Relaxed structures: Ag(111) on ZrC(001) (rock salt structure)

The metal film is strained to fit the substrate, and the learned potential PET-MAD placed it. DFT then relaxed the substrate's upper half and the film's two nearest planes, with the rest of the film rigid.

The interface (60 Ag, 40 C and 40 Zr atoms), relaxed in r2SCAN+rVV10:
140
Lattice="3.3255 9.9766 0 -9.9766 3.3255 0 0 0 27.5982" pbc="T T F"
C 0 -0.001 5.5
C -6.651 3.325 5.5
C -3.325 3.325 5.5
C 0 3.325 5.5
C 0 6.65 5.5
C -6.651 6.65 5.5
C -3.325 6.65 5.5
C -6.651 9.976 5.5
C -3.325 9.976 5.5
C 0 9.976 5.5
Zr -4.988 1.663 5.564
Zr -1.663 1.663 5.564
Zr -8.314 4.988 5.564
Zr -4.988 4.988 5.564
Zr -1.663 4.988 5.564
Zr 1.663 4.988 5.564
Zr -4.988 8.314 5.564
Zr -1.663 8.314 5.564
Zr 1.663 8.314 5.564
Zr -4.988 11.639 5.564
Zr 0 0 7.835
C -4.988 1.663 7.835
C -1.663 1.663 7.835
Zr -6.651 3.326 7.835
Zr -3.325 3.326 7.835
Zr 0 3.325 7.835
C -8.314 4.988 7.835
C -4.988 4.988 7.835
C -1.663 4.988 7.835
C 1.663 4.988 7.835
Zr -6.651 6.651 7.835
Zr -3.326 6.651 7.835
Zr 0 6.651 7.835
C -4.988 8.314 7.835
C -1.663 8.314 7.835
C 1.663 8.314 7.835
Zr -6.651 9.977 7.835
Zr -3.326 9.977 7.835
Zr 0 9.977 7.835
C -4.988 11.639 7.835
Zr -4.987 1.664 10.142
Zr -4.986 4.989 10.147
Zr -1.662 8.316 10.148
Zr -1.659 1.665 10.162
C -9.975 3.326 10.214
C -6.647 3.325 10.19
C -3.326 3.326 10.189
C 0.004 3.326 10.21
Zr -8.314 4.989 10.161
Zr -1.66 4.99 10.157
Zr 1.664 4.99 10.157
C -6.652 6.652 10.193
C -3.324 6.652 10.184
C 0.004 6.652 10.196
Zr -4.987 8.316 10.156
Zr 1.665 8.315 10.161
C -6.652 9.978 10.209
C -3.321 9.979 10.189
C 0 9.98 10.189
Zr -4.989 11.64 10.163
Zr -6.643 3.319 12.428
Zr -3.32 3.33 12.433
Zr -6.644 6.639 12.435
Zr -3.322 6.652 12.428
Zr -0.005 6.668 12.442
Zr -3.321 9.975 12.433
Zr 0 9.988 12.429
Zr 0.001 0.001 12.474
C -1.679 1.664 12.525
Zr 0 3.341 12.468
C -8.291 4.984 12.544
C -4.978 5.007 12.534
C -1.674 4.977 12.518
C -4.973 8.33 12.512
C -1.669 8.3 12.533
C 1.645 8.321 12.546
Zr -6.648 9.963 12.467
C -4.966 11.643 12.527
C -4.985 1.664 12.57
C -8.309 8.314 12.559
Ag -2.255 1.662 14.841
Ag -2.083 4.706 14.83
Ag -4.846 5.748 14.844
Ag -4.611 8.625 14.804
Ag -4.382 11.672 14.822
Ag -7.548 4.72 14.876
Ag -1.838 7.594 14.854
Ag 0.894 8.64 14.896
Ag -4.935 3.025 14.961
Ag -1.667 10.324 14.962
Ag 0.521 5.791 15.144
Ag -7.212 7.603 15.103
Ag 0.2 2.949 15.306
Ag -9.956 3.359 15.337
Ag -6.839 10.438 15.298
Ag -6.596 3.139 17.212
Ag -3.894 4.493 17.236
Ag -3.658 7.324 17.158
Ag -3.468 10.201 17.169
Ag -4.125 1.64 17.319
Ag -1.264 5.869 17.311
Ag -6.328 6.01 17.278
Ag -1.007 8.742 17.291
Ag -1.551 2.979 17.36
Ag 1.391 7.199 17.417
Ag -6.046 8.874 17.39
Ag 1.558 10.071 17.365
Ag 1.218 4.314 17.462
Ag -8.948 4.744 17.461
Ag -5.82 11.801 17.452
Ag -0.688 1.423 19.659
Ag -3.127 2.975 19.659
Ag -8.226 3.197 19.659
Ag -0.467 4.305 19.659
Ag -5.566 4.527 19.659
Ag -2.905 5.857 19.659
Ag -8.004 6.079 19.659
Ag -0.245 7.187 19.659
Ag -5.344 7.409 19.659
Ag 2.416 8.518 19.659
Ag -2.684 8.739 19.659
Ag -7.783 8.961 19.659
Ag -0.023 10.069 19.659
Ag -5.122 10.291 19.659
Ag -2.462 11.621 19.659
Ag -2.388 1.497 22.012
Ag 0.272 2.827 22.012
Ag -4.827 3.049 22.012
Ag -2.166 4.379 22.012
Ag -7.265 4.601 22.012
Ag 0.494 5.709 22.012
Ag -4.605 5.931 22.012
Ag -1.945 7.261 22.012
Ag -7.044 7.483 22.012
Ag 0.716 8.591 22.012
Ag -4.383 8.813 22.012
Ag -1.723 10.143 22.012
Ag -6.822 10.365 22.012
Ag -4.162 11.695 22.012
Ag -6.6 13.247 22.012

The substrate's slab alone (40 C and 40 Zr atoms), relaxed in r2SCAN+rVV10:
80
Lattice="3.3255 9.9766 0 -9.9766 3.3255 0 0 0 27.5982" pbc="T T F"
C 0 -0.001 5.5
C -6.651 3.325 5.5
C -3.325 3.325 5.5
C 0 3.325 5.5
C 0 6.65 5.5
C -6.651 6.65 5.5
C -3.325 6.65 5.5
C -6.651 9.976 5.5
C -3.325 9.976 5.5
C 0 9.976 5.5
Zr -4.988 1.663 5.564
Zr -1.663 1.663 5.564
Zr -8.314 4.988 5.564
Zr -4.988 4.988 5.564
Zr -1.663 4.988 5.564
Zr 1.663 4.988 5.564
Zr -4.988 8.314 5.564
Zr -1.663 8.314 5.564
Zr 1.663 8.314 5.564
Zr -4.988 11.639 5.564
Zr 0 0 7.835
C -4.988 1.663 7.835
C -1.663 1.663 7.835
Zr -6.651 3.326 7.835
Zr -3.325 3.326 7.835
Zr 0 3.325 7.835
C -8.314 4.988 7.835
C -4.988 4.988 7.835
C -1.663 4.988 7.835
C 1.663 4.988 7.835
Zr -6.651 6.651 7.835
Zr -3.326 6.651 7.835
Zr 0 6.651 7.835
C -4.988 8.314 7.835
C -1.663 8.314 7.835
C 1.663 8.314 7.835
Zr -6.651 9.977 7.835
Zr -3.326 9.977 7.835
Zr 0 9.977 7.835
C -4.988 11.639 7.835
C 0 0 10.193
Zr -4.988 1.663 10.165
Zr -1.663 1.663 10.165
C -6.651 3.326 10.193
C -3.325 3.325 10.193
C 0 3.326 10.193
Zr -8.314 4.988 10.165
Zr -4.988 4.988 10.165
Zr -1.663 4.988 10.165
Zr 1.663 4.988 10.165
C -6.651 6.651 10.193
C -3.325 6.651 10.193
C 0 6.651 10.193
Zr -4.988 8.314 10.165
Zr -1.663 8.314 10.165
Zr 1.663 8.314 10.165
C -6.651 9.977 10.193
C -3.325 9.977 10.193
C 0 9.977 10.193
Zr -4.988 11.639 10.165
Zr 0 0 12.446
Zr -6.651 3.326 12.446
Zr -3.325 3.326 12.446
Zr 0 3.326 12.446
Zr -6.651 6.651 12.446
Zr -3.325 6.651 12.446
Zr 0 6.651 12.446
Zr -6.651 9.977 12.446
Zr -3.326 9.977 12.446
Zr 0 9.977 12.446
C -4.988 1.663 12.504
C -1.663 1.663 12.504
C -8.314 4.989 12.504
C -4.988 4.989 12.504
C -1.663 4.989 12.504
C 1.663 4.989 12.504
C -4.988 8.314 12.504
C -1.663 8.314 12.504
C 1.663 8.314 12.504
C -4.988 11.64 12.504

The strained film alone (60 Ag atoms), relaxed in r2SCAN+rVV10:
60
Lattice="3.3255 9.9766 0 -9.9766 3.3255 0 0 0 27.5982" pbc="T T F"
Ag -2.344 1.753 14.819
Ag 0.316 3.083 14.819
Ag -4.783 3.304 14.819
Ag -9.882 3.526 14.819
Ag -2.123 4.635 14.819
Ag -7.222 4.856 14.819
Ag 0.538 5.965 14.819
Ag -4.561 6.187 14.819
Ag -1.901 7.517 14.819
Ag -7 7.739 14.819
Ag 0.76 8.847 14.819
Ag -4.34 9.069 14.819
Ag -1.679 10.399 14.819
Ag -6.778 10.621 14.819
Ag -4.118 11.951 14.819
Ag -4.019 1.778 17.139
Ag -1.359 3.108 17.139
Ag -6.458 3.33 17.139
Ag 1.302 4.439 17.139
Ag -3.797 4.66 17.139
Ag -8.897 4.882 17.139
Ag -1.137 5.991 17.139
Ag -6.236 6.212 17.139
Ag 1.523 7.321 17.139
Ag -3.576 7.542 17.139
Ag -0.915 8.873 17.139
Ag -6.014 9.094 17.139
Ag 1.745 10.203 17.139
Ag -3.354 10.425 17.139
Ag -5.793 11.976 17.139
Ag -0.588 1.571 19.455
Ag -3.026 3.123 19.455
Ag -8.125 3.345 19.455
Ag -0.366 4.453 19.455
Ag -5.465 4.675 19.455
Ag -2.805 6.005 19.455
Ag -7.904 6.227 19.455
Ag -0.144 7.335 19.455
Ag -5.243 7.557 19.455
Ag 2.516 8.666 19.455
Ag -2.583 8.887 19.455
Ag -7.682 9.109 19.455
Ag 0.078 10.217 19.455
Ag -5.022 10.439 19.455
Ag -2.361 11.77 19.455
Ag -2.287 1.645 21.807
Ag 0.373 2.975 21.807
Ag -4.726 3.197 21.807
Ag -9.825 3.419 21.807
Ag -2.066 4.527 21.807
Ag -7.165 4.749 21.807
Ag 0.595 5.857 21.807
Ag -4.504 6.079 21.807
Ag -1.844 7.409 21.807
Ag -6.943 7.631 21.807
Ag 0.817 8.74 21.807
Ag -4.283 8.961 21.807
Ag -1.622 10.291 21.807
Ag -6.721 10.513 21.807
Ag -4.061 11.843 21.807
